Relaxed surfaces of TaC (Fm-3m)

Miller indices refer to the conventional cell with roughly a = 4.5 Å. A slab's termination, or an adsorbate's site, needn't be the most stable one. Unless it was free, the lattice is the bulk crystal's, which may come from another functional.

A (110) slab (12 C and 12 Ta atoms), relaxed in r2SCAN:
24
Lattice="4.4621 0 0 0 6.3104 0 0 0 24.3656" pbc="T T F"
C 2.231 0 7.5
Ta 0 0 7.721
C 0 1.583 8.982
C 0 4.727 8.982
Ta 2.231 1.501 9.103
Ta 2.231 4.81 9.103
Ta 0 3.155 10.488
C 2.231 0 10.593
C 2.231 3.155 10.605
Ta 0 0 10.685
C 0 1.615 12.183
Ta 2.231 1.589 12.183
C 0 4.695 12.183
Ta 2.231 4.721 12.183
Ta 0 0 13.681
C 2.231 0 13.773
C 2.231 3.155 13.761
Ta 0 3.155 13.878
Ta 2.231 1.501 15.263
Ta 2.231 4.81 15.263
C 0 1.583 15.384
C 0 4.727 15.384
Ta 0 0 16.645
C 2.231 0 16.865

A (110) slab with F added as an adsorbate (24 C, 1 F and 24 Ta atoms), relaxed in r2SCAN with the first 28 atoms held:
49
Lattice="4.4621 6.3104 0 -4.4621 6.3104 0 0 0 24.3656" pbc="T T F"
C -2.231 6.31 6.25
C 2.231 6.31 6.25
Ta 0 0 6.471
Ta 0 6.31 6.471
C 0 1.583 7.732
C 0 4.727 7.732
C 0 7.894 7.732
C 0 11.038 7.732
Ta -2.231 4.81 7.853
Ta 2.231 4.81 7.853
Ta -2.231 7.811 7.853
Ta 2.231 7.811 7.853
Ta 0 3.155 9.238
Ta 0 9.466 9.238
C -2.231 6.31 9.343
C 2.231 6.31 9.343
Ta 0 0 9.435
C -2.231 3.155 9.355
C 2.231 3.155 9.355
Ta 0 6.31 9.435
C 0 1.615 10.933
Ta -2.231 4.721 10.933
C 0 4.695 10.933
Ta 2.231 4.721 10.933
Ta -2.231 7.9 10.933
C 0 7.926 10.933
Ta 2.231 7.9 10.933
C 0 11.006 10.933
Ta 0 0 12.435
Ta 0 6.31 12.435
C -2.231 3.155 12.512
C 2.231 3.155 12.519
C -2.231 6.306 12.508
C 2.231 6.315 12.508
Ta -0.009 3.155 12.615
Ta 0.009 9.466 12.615
Ta -2.231 4.834 13.998
Ta 2.231 7.787 13.997
C -0.007 1.576 14.119
C -0.007 4.735 14.119
Ta 2.231 4.773 14.07
Ta -2.231 7.848 14.07
C 0.007 7.886 14.119
C 0.007 11.045 14.119
Ta 0 0 15.39
F 2.231 3.155 15.434
Ta 0 6.31 15.39
C -2.231 6.29 15.61
C 2.231 6.331 15.611

A (110) slab with F added as an adsorbate (24 C, 1 F and 24 Ta atoms), relaxed in r2SCAN with the first 28 atoms held:
49
Lattice="4.4621 6.3104 0 -4.4621 6.3104 0 0 0 24.3656" pbc="T T F"
C -2.231 6.31 6.25
C 2.231 6.31 6.25
Ta 0 0 6.471
Ta 0 6.31 6.471
C 0 1.583 7.732
C 0 4.727 7.732
C 0 7.894 7.732
C 0 11.038 7.732
Ta -2.231 4.81 7.853
Ta 2.231 4.81 7.853
Ta -2.231 7.811 7.853
Ta 2.231 7.811 7.853
Ta 0 3.155 9.238
Ta 0 9.466 9.238
C -2.231 6.31 9.343
C 2.231 6.31 9.343
Ta 0 0 9.435
C -2.231 3.155 9.355
C 2.231 3.155 9.355
Ta 0 6.31 9.435
C 0 1.615 10.933
Ta -2.231 4.721 10.933
C 0 4.695 10.933
Ta 2.231 4.721 10.933
Ta -2.231 7.9 10.933
C 0 7.926 10.933
Ta 2.231 7.9 10.933
C 0 11.006 10.933
Ta 0 0 12.449
Ta 0 6.31 12.413
C -2.231 3.155 12.507
C 2.231 3.155 12.507
C -2.232 6.31 12.523
C 2.232 6.31 12.523
Ta 0 3.151 12.619
Ta 0 9.47 12.62
Ta -2.286 4.816 14.014
Ta 2.286 4.816 14.014
Ta -2.285 7.805 14.015
Ta 2.285 7.805 14.015
C 0 4.753 14.09
C 0 7.867 14.091
C 0 1.603 14.178
C 0 11.018 14.18
Ta 0 6.31 15.368
Ta 0 0.002 15.533
C -2.159 6.309 15.529
C 2.159 6.309 15.529
F 0 0.014 17.424
